Relaxed structures from a DFT study of BH3 adsorbed on Mo(110)

They can include metastable forms and reference structures, such as a clean host or a free molecule. Learned potentials proposed many of the starting structures, and made any amorphous part.

A slab (BH3Mo64), relaxed in rev-vdW-DF2 with the first 32 atoms held:
68
Lattice="10.9074 0 0 -3.6358 10.2836 0 0 0 22.5" pbc="T T F"
Mo 0 0 6
Mo 2.727 0 6
Mo 5.454 0 6
Mo 8.181 0 6
Mo -0.909 2.571 6
Mo 1.818 2.571 6
Mo 4.545 2.571 6
Mo 7.272 2.571 6
Mo -1.818 5.142 6
Mo 0.909 5.142 6
Mo 3.636 5.142 6
Mo 6.363 5.142 6
Mo -2.727 7.713 6
Mo 0 7.713 6
Mo 2.727 7.713 6
Mo 5.454 7.713 6
Mo 0.909 1.285 8.226
Mo 3.636 1.285 8.226
Mo 6.363 1.285 8.226
Mo 9.089 1.285 8.226
Mo 0 3.856 8.226
Mo 2.727 3.856 8.226
Mo 5.454 3.856 8.226
Mo 8.181 3.856 8.226
Mo -0.909 6.427 8.226
Mo 1.818 6.427 8.226
Mo 4.545 6.427 8.226
Mo 7.272 6.427 8.226
Mo -1.818 8.998 8.226
Mo 0.909 8.998 8.226
Mo 3.636 8.998 8.226
Mo 6.363 8.998 8.226
Mo 9.996 2.551 10.448
Mo 2.745 7.722 10.448
Mo 8.181 -0.001 10.472
Mo 1.811 2.572 10.47
Mo 4.542 2.573 10.458
Mo 7.273 2.574 10.471
Mo -1.808 5.127 10.473
Mo 0.905 5.145 10.469
Mo 3.632 5.148 10.47
Mo 6.364 5.144 10.457
Mo -2.726 7.712 10.456
Mo 0.017 7.709 10.473
Mo 5.456 7.712 10.46
Mo -3.635 10.281 10.46
Mo -0.91 10.281 10.457
Mo 1.816 10.282 10.471
Mo 0.916 1.276 12.601
Mo 3.634 1.29 12.607
Mo 6.368 1.281 12.598
Mo 9.095 1.29 12.599
Mo 2.786 3.814 12.6
Mo 5.448 3.857 12.607
Mo 8.168 3.853 12.588
Mo 1.841 6.405 12.649
Mo 4.556 6.423 12.601
Mo 7.251 6.426 12.607
Mo -0.988 6.483 12.644
Mo -1.824 9.018 12.607
Mo 0.907 9.011 12.588
Mo 3.634 8.991 12.599
Mo 6.363 8.997 12.592
Mo 0.029 3.842 12.65
B 0.38 5.516 14.198
H 0.236 4.324 14.611
H 1.457 6.049 14.611
H -0.628 6.23 14.564

A slab (BH3Mo64), relaxed in rev-vdW-DF2 with the first 32 atoms held:
68
Lattice="10.9074 0 0 -3.6358 10.2836 0 0 0 22.5" pbc="T T F"
Mo 0 0 6
Mo 2.727 0 6
Mo 5.454 0 6
Mo 8.181 0 6
Mo -0.909 2.571 6
Mo 1.818 2.571 6
Mo 4.545 2.571 6
Mo 7.272 2.571 6
Mo -1.818 5.142 6
Mo 0.909 5.142 6
Mo 3.636 5.142 6
Mo 6.363 5.142 6
Mo -2.727 7.713 6
Mo 0 7.713 6
Mo 2.727 7.713 6
Mo 5.454 7.713 6
Mo 0.909 1.285 8.226
Mo 3.636 1.285 8.226
Mo 6.363 1.285 8.226
Mo 9.089 1.285 8.226
Mo 0 3.856 8.226
Mo 2.727 3.856 8.226
Mo 5.454 3.856 8.226
Mo 8.181 3.856 8.226
Mo -0.909 6.427 8.226
Mo 1.818 6.427 8.226
Mo 4.545 6.427 8.226
Mo 7.272 6.427 8.226
Mo -1.818 8.998 8.226
Mo 0.909 8.998 8.226
Mo 3.636 8.998 8.226
Mo 6.363 8.998 8.226
Mo 7.256 2.549 10.431
Mo 0.017 7.736 10.435
Mo 0.003 0 10.458
Mo 2.725 0.008 10.465
Mo 5.458 0.006 10.465
Mo 1.808 2.582 10.469
Mo 4.537 2.575 10.465
Mo 9.992 2.575 10.474
Mo -1.817 5.144 10.46
Mo 3.635 5.144 10.458
Mo 6.369 5.137 10.474
Mo 0.906 5.15 10.473
Mo -2.718 7.713 10.473
Mo 2.735 7.714 10.465
Mo 5.468 7.707 10.469
Mo 4.552 10.277 10.465
Mo 0.9 1.29 12.604
Mo 3.637 1.286 12.599
Mo 6.356 1.277 12.591
Mo 9.09 1.27 12.585
Mo 8.155 3.821 12.636
Mo 2.695 3.872 12.607
Mo 5.439 3.851 12.585
Mo 1.842 6.428 12.608
Mo 4.551 6.42 12.604
Mo -0.861 6.496 12.601
Mo -1.826 9.021 12.608
Mo 0.907 8.995 12.594
Mo 3.636 8.999 12.599
Mo 6.388 8.973 12.607
Mo 0.013 3.867 12.659
Mo 7.277 6.444 12.659
H 9.39 3.806 14.168
H 7.729 4.979 14.168
B -1.814 5.148 14.191
H -1.525 5.557 15.285

A slab (BH3Mo64), relaxed in rev-vdW-DF2 with the first 32 atoms held:
68
Lattice="10.9074 0 0 -3.6358 10.2836 0 0 0 22.5" pbc="T T F"
Mo 0 0 6
Mo 2.727 0 6
Mo 5.454 0 6
Mo 8.181 0 6
Mo -0.909 2.571 6
Mo 1.818 2.571 6
Mo 4.545 2.571 6
Mo 7.272 2.571 6
Mo -1.818 5.142 6
Mo 0.909 5.142 6
Mo 3.636 5.142 6
Mo 6.363 5.142 6
Mo -2.727 7.713 6
Mo 0 7.713 6
Mo 2.727 7.713 6
Mo 5.454 7.713 6
Mo 0.909 1.285 8.226
Mo 3.636 1.285 8.226
Mo 6.363 1.285 8.226
Mo 9.089 1.285 8.226
Mo 0 3.856 8.226
Mo 2.727 3.856 8.226
Mo 5.454 3.856 8.226
Mo 8.181 3.856 8.226
Mo -0.909 6.427 8.226
Mo 1.818 6.427 8.226
Mo 4.545 6.427 8.226
Mo 7.272 6.427 8.226
Mo -1.818 8.998 8.226
Mo 0.909 8.998 8.226
Mo 3.636 8.998 8.226
Mo 6.363 8.998 8.226
Mo 7.254 2.562 10.448
Mo 0.003 7.732 10.448
Mo 0.002 0.002 10.457
Mo 2.725 0.002 10.46
Mo 5.453 0 10.472
Mo 8.183 0.002 10.47
Mo 1.818 2.571 10.456
Mo 4.542 2.571 10.46
Mo 9.982 2.575 10.473
Mo -1.813 5.138 10.471
Mo 3.635 5.14 10.457
Mo 6.367 5.135 10.47
Mo 0.9 5.156 10.473
Mo -2.719 7.711 10.47
Mo 2.726 7.71 10.47
Mo 5.456 7.711 10.458
Mo 0.916 1.265 12.608
Mo 3.634 1.287 12.592
Mo 6.366 1.291 12.599
Mo 9.091 1.272 12.588
Mo 0.08 3.8 12.643
Mo 2.748 3.856 12.608
Mo 5.443 3.86 12.602
Mo 1.832 6.43 12.589
Mo 4.55 6.427 12.607
Mo 7.215 6.468 12.598
Mo -1.825 9.007 12.602
Mo 0.905 8.994 12.599
Mo 3.63 9.002 12.599
Mo 6.364 8.992 12.606
Mo 8.156 3.879 12.65
Mo -0.938 6.443 12.65
B -1.289 4.768 14.194
H -0.279 4.054 14.559
H 8.542 4.235 14.609
H -1.145 5.961 14.609
